Relaxed structures: P4/mmm NbRu(101) on P63/mmc Mg(10-11)

4 cells of NbRu(101) on 3 of Mg(10-11), with [12-1] along [1-10-1]; the film is strained by +3.4% and −2.9% in the plane and −0.3% along its normal. The learned potential PET-MAD placed the film on the substrate, for up to three pairs of terminations. DFT then relaxed up to 6 Å on each side of the interface, with the rest of the substrate held and the rest of the film rigid, and the same atoms of each slab alone.

The interface (30 Mg, 24 Nb and 24 Ru atoms), relaxed in r2SCAN+rVV10:
78
Lattice="-4.7126 -5.9012 0 4.7126 -5.9012 0 0 0 38.4" pbc="T T F"
Mg 0.004 -10.304 7.401
Mg -1.567 -4.403 7.401
Mg 1.575 -4.403 7.401
Mg -3.138 -7.115 7.747
Mg 0.004 -7.115 7.747
Mg 3.145 -7.115 7.747
Mg -1.567 -8.97 9.784
Mg 1.575 -8.971 9.784
Mg 0.004 -3.069 9.784
Mg 0.001 -11.716 10.205
Mg -1.57 -5.815 10.205
Mg 1.572 -5.815 10.205
Mg -3.142 -7.667 12.212
Mg 0 -7.667 12.212
Mg 3.142 -7.667 12.212
Mg -3.142 -4.507 12.614
Mg 0 -4.507 12.614
Mg 3.142 -4.507 12.614
Mg -1.572 -6.327 14.723
Mg 1.589 -6.291 14.697
Mg -0.008 -0.397 14.697
Mg -1.567 -3.202 14.986
Mg -0.011 -9.098 15.102
Mg 1.602 -3.195 15.089
Mg -3.08 -4.939 17.22
Mg -0.038 -4.925 17.213
Mg 1.658 -7.748 17.35
Mg -0.059 -1.881 17.352
Mg -1.551 -7.646 17.545
Mg 3.156 -4.987 17.451
Nb 0.567 -9.279 19.711
Nb 0.639 -6.353 19.781
Nb -4.059 -6.29 19.785
Ru 3.076 -7.776 19.884
Ru -1.655 -4.887 19.875
Nb 0.726 -3.389 19.862
Ru -1.761 -7.843 20.117
Ru 2.958 -4.829 20.09
Ru 0.802 -10.737 21.933
Ru 0.811 -7.82 21.925
Nb -1.725 -3.39 21.99
Nb -1.723 -6.42 22.145
Nb 2.99 -6.246 22.136
Ru 0.571 -4.863 22.099
Ru 0.56 -1.891 22.105
Nb -1.614 -9.285 22.305
Nb 0.412 -9.28 24.325
Ru 2.882 -7.813 24.297
Nb 0.366 -6.56 24.343
Nb -4.349 -6.107 24.344
Ru -1.833 -4.854 24.301
Nb 0.368 -3.384 24.377
Ru -2.156 -7.798 24.458
Ru 2.558 -4.87 24.456
Ru 0.234 -10.759 26.605
Ru 0.234 -7.808 26.605
Nb -2.123 -6.333 26.605
Nb 2.59 -6.333 26.605
Ru 0.234 -4.857 26.605
Nb -2.123 -3.382 26.605
Nb 2.59 -3.382 26.605
Ru 0.234 -1.907 26.605
Nb -0.189 -9.284 28.836
Nb -0.189 -6.333 28.836
Nb -0.189 -3.382 28.836
Nb -0.189 -0.432 28.836
Ru -2.606 -7.813 28.991
Ru 2.107 -7.813 28.991
Ru -2.606 -4.863 28.991
Ru 2.107 -4.863 28.991
Ru -0.248 -10.758 30.908
Ru -0.248 -7.808 30.908
Ru -0.248 -4.857 30.908
Ru -0.248 -1.907 30.908
Nb -2.563 -6.333 31.148
Nb 2.149 -6.333 31.148
Nb -2.563 -3.382 31.148
Nb 2.149 -3.382 31.148

The strained slab of P4/mmm NbRu(101) alone (24 Nb and 24 Ru atoms), relaxed in r2SCAN+rVV10:
48
Lattice="-4.7126 -5.9012 0 4.7126 -5.9012 0 0 0 25.6" pbc="T T F"
Nb 0.458 -3.439 7.111
Nb 0.467 -9.337 7.172
Nb 0.464 -6.229 7.162
Nb 0.464 -0.646 7.163
Ru -1.817 -7.864 7.367
Ru 2.727 -7.864 7.361
Ru -1.987 -4.911 7.361
Ru 2.897 -4.912 7.368
Ru 0.491 -10.816 9.405
Nb -1.874 -9.339 9.396
Ru 0.491 -7.861 9.406
Nb -1.875 -6.388 9.394
Nb 2.838 -6.388 9.395
Ru 0.494 -4.908 9.43
Nb -1.874 -3.438 9.39
Ru 0.494 -1.968 9.429
Ru -1.887 -7.862 11.579
Ru 2.811 -7.866 11.584
Ru -1.898 -4.91 11.582
Ru 2.823 -4.915 11.581
Nb 0.451 -9.341 11.721
Nb -4.261 -6.39 11.738
Nb 0.448 -6.386 11.737
Nb 0.452 -3.435 11.748
Ru 0.099 -10.813 13.923
Ru 0.099 -7.863 13.923
Nb -2.258 -6.388 13.923
Nb 2.455 -6.388 13.923
Ru 0.099 -4.912 13.923
Nb -2.258 -3.437 13.923
Nb 2.455 -3.437 13.923
Ru 0.098 -1.962 13.923
Nb -0.324 -9.338 16.154
Nb -0.324 -6.388 16.154
Nb -0.324 -3.437 16.154
Nb -0.324 -0.487 16.154
Ru -2.741 -7.868 16.309
Ru 1.972 -7.868 16.309
Ru -2.741 -4.918 16.309
Ru 1.972 -4.918 16.309
Ru -0.383 -10.813 18.226
Ru -0.383 -7.863 18.226
Ru -0.383 -4.912 18.226
Ru -0.383 -1.962 18.226
Nb -2.699 -6.388 18.466
Nb 2.014 -6.388 18.466
Nb -2.699 -3.437 18.466
Nb 2.014 -3.437 18.466
